Relaxed structures: P4/mmm CoPt(001) on I-42m Cu2ZnGeSe4(001)

4 cells of CoPt(001) on 1 of Cu2ZnGeSe4(001), with [010] along [100]; the film is strained by +4.1% and +4.1% in the plane and −4.5% along its normal. The learned potential PET-MAD placed the film on the substrate, for up to three pairs of terminations. DFT then relaxed up to 6 Å on each side of the interface, with the rest of the substrate held and the rest of the film rigid, and the same atoms of each slab alone.

The interface (16 Co, 8 Cu, 4 Ge, 16 Pt, 16 Se and 4 Zn atoms), relaxed in r2SCAN+rVV10:
64
Lattice="5.5615 0 0 0 5.5615 0 0 0 48" pbc="T T F"
Cu 2.776 0.016 6.876
Se 4.402 1.509 7.065
Se 1.171 4.062 7.065
Zn 2.779 2.779 8.477
Ge 5.56 5.56 8.537
Se 1.375 1.36 9.975
Se 4.185 4.201 9.975
Cu 2.781 0 11.316
Cu 0 2.781 11.316
Se 4.144 1.417 12.661
Se 1.417 4.144 12.661
Zn 0 0 14.1
Ge 2.781 2.781 14.1
Se 1.417 1.417 15.54
Se 4.144 4.144 15.54
Cu 2.781 0 16.885
Cu 0 2.781 16.885
Se 4.198 1.363 18.229
Se 1.363 4.198 18.229
Ge 0 0 19.669
Zn 2.781 2.781 19.669
Se 1.363 1.363 21.108
Se 4.198 4.198 21.108
Cu 2.716 5.535 22.38
Cu 5.557 2.748 22.485
Se 4.09 1.35 23.737
Se 1.456 4.129 23.798
Zn 5.153 5.109 25.022
Ge 3.355 3.235 25.082
Cu 4.854 3.215 27.13
Se 4.828 0.407 27.303
Se 1.986 3.126 27.277
Co 0.591 1.8 28.796
Co 3.401 1.823 28.768
Co 0.6 4.594 28.791
Co 3.384 4.566 28.761
Pt 1.997 0.418 30.52
Pt 4.77 3.201 30.536
Pt 4.762 0.418 30.587
Pt 1.989 3.201 30.573
Co 0.6 1.81 32.311
Co 3.373 1.812 32.315
Co 0.599 4.592 32.312
Co 3.376 4.588 32.315
Pt 1.986 0.42 34.059
Pt 4.767 0.42 34.059
Pt 1.986 3.201 34.059
Pt 4.767 3.201 34.059
Co 0.596 1.811 35.831
Co 3.376 1.811 35.831
Co 0.596 4.591 35.831
Co 3.376 4.591 35.831
Pt 1.986 0.42 37.603
Pt 4.767 0.42 37.603
Pt 1.986 3.201 37.603
Pt 4.767 3.201 37.603
Co 0.596 1.811 39.376
Co 3.376 1.811 39.376
Co 0.596 4.591 39.376
Co 3.376 4.591 39.376
Pt 1.986 0.42 41.148
Pt 4.767 0.42 41.148
Pt 1.986 3.201 41.148
Pt 4.767 3.201 41.148

The strained slab of P4/mmm CoPt(001) alone (16 Co and 16 Pt atoms), relaxed in r2SCAN+rVV10:
32
Lattice="5.5615 0 0 0 5.5615 0 0 0 25.6" pbc="T T F"
Co 0.591 1.812 6.63
Co 3.371 1.812 6.63
Co 0.591 4.592 6.63
Co 3.371 4.592 6.63
Pt 1.981 0.421 8.361
Pt 4.762 0.421 8.361
Pt 1.981 3.202 8.361
Pt 4.762 3.202 8.361
Co 0.591 1.812 10.13
Co 3.371 1.812 10.13
Co 0.591 4.592 10.13
Co 3.371 4.592 10.13
Pt 1.981 0.421 11.914
Pt 4.762 0.421 11.914
Pt 1.981 3.202 11.914
Pt 4.762 3.202 11.914
Co 0.591 1.812 13.686
Co 3.371 1.812 13.686
Co 0.591 4.592 13.686
Co 3.371 4.592 13.686
Pt 1.981 0.421 15.459
Pt 4.762 0.421 15.459
Pt 1.981 3.202 15.459
Pt 4.762 3.202 15.459
Co 0.591 1.812 17.231
Co 3.371 1.812 17.231
Co 0.591 4.592 17.231
Co 3.371 4.592 17.231
Pt 1.981 0.421 19.003
Pt 4.762 0.421 19.003
Pt 1.981 3.202 19.003
Pt 4.762 3.202 19.003

The interface (16 Co, 8 Cu, 4 Ge, 16 Pt, 16 Se and 4 Zn atoms), relaxed in r2SCAN+rVV10:
64
Lattice="5.5615 0 0 0 5.5615 0 0 0 48" pbc="T T F"
Cu 2.776 0.016 6.636
Se 4.402 1.509 6.825
Se 1.171 4.062 6.825
Zn 2.779 2.779 8.237
Ge 5.56 5.56 8.297
Se 1.375 1.36 9.734
Se 4.185 4.201 9.734
Cu 2.781 0 11.076
Cu 0 2.781 11.076
Se 4.144 1.417 12.421
Se 1.417 4.144 12.421
Zn 0 0 13.86
Ge 2.781 2.781 13.86
Se 1.417 1.417 15.299
Se 4.144 4.144 15.299
Cu 2.781 0 16.644
Cu 0 2.781 16.644
Se 4.198 1.363 17.989
Se 1.363 4.198 17.989
Ge 0 0 19.428
Zn 2.781 2.781 19.428
Se 1.363 1.363 20.867
Se 4.198 4.198 20.867
Cu 5.561 2.78 22.194
Cu 2.778 5.559 22.22
Se 4.16 1.418 23.536
Se 1.396 4.143 23.538
Ge 2.778 2.779 24.987
Zn 5.557 5.559 24.982
Se 1.555 1.252 26.429
Se 3.992 4.314 26.429
Cu 5.559 2.788 27.292
Pt 1.4 1.376 29
Pt 4.158 1.391 29.014
Pt 1.402 4.182 29.013
Pt 4.16 4.198 29.001
Co 2.78 0.007 30.709
Co 5.561 0.006 30.698
Co 0 2.787 30.675
Co 2.78 2.787 30.734
Pt 1.385 1.394 32.51
Pt 4.171 1.396 32.526
Pt 1.39 4.177 32.526
Pt 4.175 4.179 32.509
Co 0 0.006 34.268
Co 2.78 0.006 34.268
Co 0 2.787 34.268
Co 2.78 2.787 34.268
Pt 1.39 1.396 36.04
Pt 4.171 1.396 36.04
Pt 1.39 4.177 36.04
Pt 4.171 4.177 36.04
Co 0 0.006 37.813
Co 2.78 0.006 37.813
Co 0 2.787 37.813
Co 2.78 2.787 37.813
Pt 1.39 1.396 39.585
Pt 4.171 1.396 39.585
Pt 1.39 4.177 39.585
Pt 4.171 4.177 39.585
Co 0 0.006 41.358
Co 2.78 0.006 41.358
Co 0 2.787 41.358
Co 2.78 2.787 41.358

The strained slab of P4/mmm CoPt(001) alone (16 Co and 16 Pt atoms), relaxed in r2SCAN+rVV10:
32
Lattice="5.5615 0 0 0 5.5615 0 0 0 25.6" pbc="T T F"
Pt 1.39 1.396 6.64
Pt 4.171 1.396 6.64
Pt 1.39 4.177 6.64
Pt 4.171 4.177 6.64
Co 0 0.006 8.315
Co 2.78 0.006 8.315
Co 0 2.786 8.315
Co 2.78 2.786 8.315
Pt 1.39 1.396 10.177
Pt 4.171 1.396 10.177
Pt 1.39 4.177 10.177
Pt 4.171 4.177 10.177
Co 0 0.006 11.914
Co 2.781 0.006 11.914
Co 0 2.786 11.914
Co 2.781 2.786 11.914
Pt 1.39 1.396 13.686
Pt 4.171 1.396 13.686
Pt 1.39 4.177 13.686
Pt 4.171 4.177 13.686
Co 0 0.006 15.459
Co 2.781 0.006 15.459
Co 0 2.786 15.459
Co 2.781 2.786 15.459
Pt 1.39 1.396 17.231
Pt 4.171 1.396 17.231
Pt 1.39 4.177 17.231
Pt 4.171 4.177 17.231
Co 0 0.006 19.003
Co 2.781 0.006 19.003
Co 0 2.786 19.003
Co 2.781 2.786 19.003
